Relaxed structures: P63/mmc MoS2(0001) on R-3 NaBiO3(0001)

3 cells of MoS2(0001) on 1 of NaBiO3(0001), with [1-100] along [1-210]; the film is strained by +1.5% and +1.5% in the plane and −0.2% along its normal. The learned potential PET-MAD placed the film on the substrate, for up to three pairs of terminations. DFT then relaxed up to 6 Å on each side of the interface, with the rest of the substrate held and the rest of the film rigid, and the same atoms of each slab alone.

The interface (8 Bi, 12 Mo, 8 Na, 24 O and 24 S atoms), relaxed in r2SCAN+rVV10:
76
Lattice="5.579 0 0 -2.7895 4.8316 0 0 0 57.6" pbc="T T F"
Na 2.788 4.829 7.111
O 3.466 0.036 7.839
O 1.089 1.809 7.84
O 3.814 2.981 7.839
Bi 0.001 3.22 8.934
Bi 2.79 1.61 9.104
O -1.004 1.847 10.21
O 1.691 3.036 10.21
O -0.684 4.776 10.211
Na 2.788 4.83 11.228
Na 0 3.221 12.1
O 3.917 0.163 13.092
O 0.973 1.358 13.092
O 3.479 3.31 13.092
Bi 2.789 1.61 14.103
Bi 0 0 14.453
O 1.817 0.253 15.464
O 4.452 1.447 15.464
O 2.1 3.132 15.464
Na 0 3.221 16.456
Na 2.789 1.61 17.31
O 0.69 1.7 18.302
O -1.662 3.384 18.302
O 0.973 4.579 18.302
Bi 0 0 19.313
Bi 0 3.221 19.663
O -0.69 1.521 20.674
O 1.817 3.474 20.674
O -1.128 4.668 20.674
Na 2.789 1.61 21.662
Na 2.789 4.831 22.537
O 3.482 0.051 23.556
O 1.093 1.788 23.555
O 3.792 2.988 23.556
Bi -0.001 3.219 24.653
Bi 2.789 1.609 24.834
O -1.027 1.858 25.921
O 1.692 3.011 25.921
O -0.666 4.789 25.921
Na 2.789 4.83 26.576
S 0.933 1.61 28.975
S -1.857 3.219 28.975
S 0.931 4.831 28.975
Mo -0.927 1.61 30.516
Mo 1.862 3.22 30.516
Mo -0.927 4.831 30.516
S 0.932 1.609 32.056
S -1.858 3.22 32.056
S 0.933 4.83 32.056
S 1.863 0 35.145
S -0.926 1.61 35.145
S 1.863 3.221 35.145
Mo 0.933 1.609 36.689
Mo -1.857 3.219 36.689
Mo 0.933 4.83 36.689
S -0.927 1.609 38.234
S 1.862 3.22 38.234
S -0.927 4.83 38.234
S 0.933 1.608 41.332
S -1.857 3.218 41.332
S 0.933 4.829 41.332
Mo -0.927 1.609 42.876
Mo 1.862 3.22 42.876
Mo -0.927 4.83 42.876
S 0.932 1.609 44.421
S -1.858 3.22 44.421
S 0.932 4.83 44.421
S -0.926 1.609 47.465
S 1.863 3.219 47.465
S -0.927 4.83 47.465
Mo 0.931 1.608 49.01
Mo -1.858 3.219 49.01
Mo 0.931 4.829 49.01
S -0.927 1.609 50.554
S 1.862 3.219 50.554
S -0.927 4.83 50.554

The strained slab of P63/mmc MoS2(0001) alone (12 Mo and 24 S atoms), relaxed in r2SCAN+rVV10:
36
Lattice="5.579 0 0 -2.7895 4.8316 0 0 0 34.56" pbc="T T F"
S 0.933 1.609 6.495
S -1.857 3.22 6.495
S 0.933 4.83 6.495
Mo -0.927 1.609 8.034
Mo 1.862 3.22 8.034
Mo -0.927 4.83 8.034
S 0.933 1.609 9.575
S -1.857 3.22 9.575
S 0.933 4.83 9.575
S -0.926 1.609 12.642
S 1.864 3.22 12.642
S -0.926 4.83 12.642
Mo 0.933 1.608 14.186
Mo -1.856 3.219 14.186
Mo 0.933 4.829 14.186
S -0.927 1.608 15.73
S 1.863 3.219 15.73
S -0.927 4.829 15.73
S 0.933 1.607 18.829
S -1.856 3.217 18.829
S 0.933 4.828 18.829
Mo -0.926 1.609 20.373
Mo 1.863 3.219 20.373
Mo -0.927 4.83 20.373
S 0.932 1.609 21.918
S -1.857 3.219 21.918
S 0.932 4.83 21.918
S -0.926 1.608 24.962
S 1.864 3.218 24.962
S -0.926 4.829 24.962
Mo 0.932 1.607 26.507
Mo -1.858 3.218 26.507
Mo 0.932 4.828 26.507
S -0.927 1.608 28.05
S 1.863 3.218 28.05
S -0.927 4.829 28.05
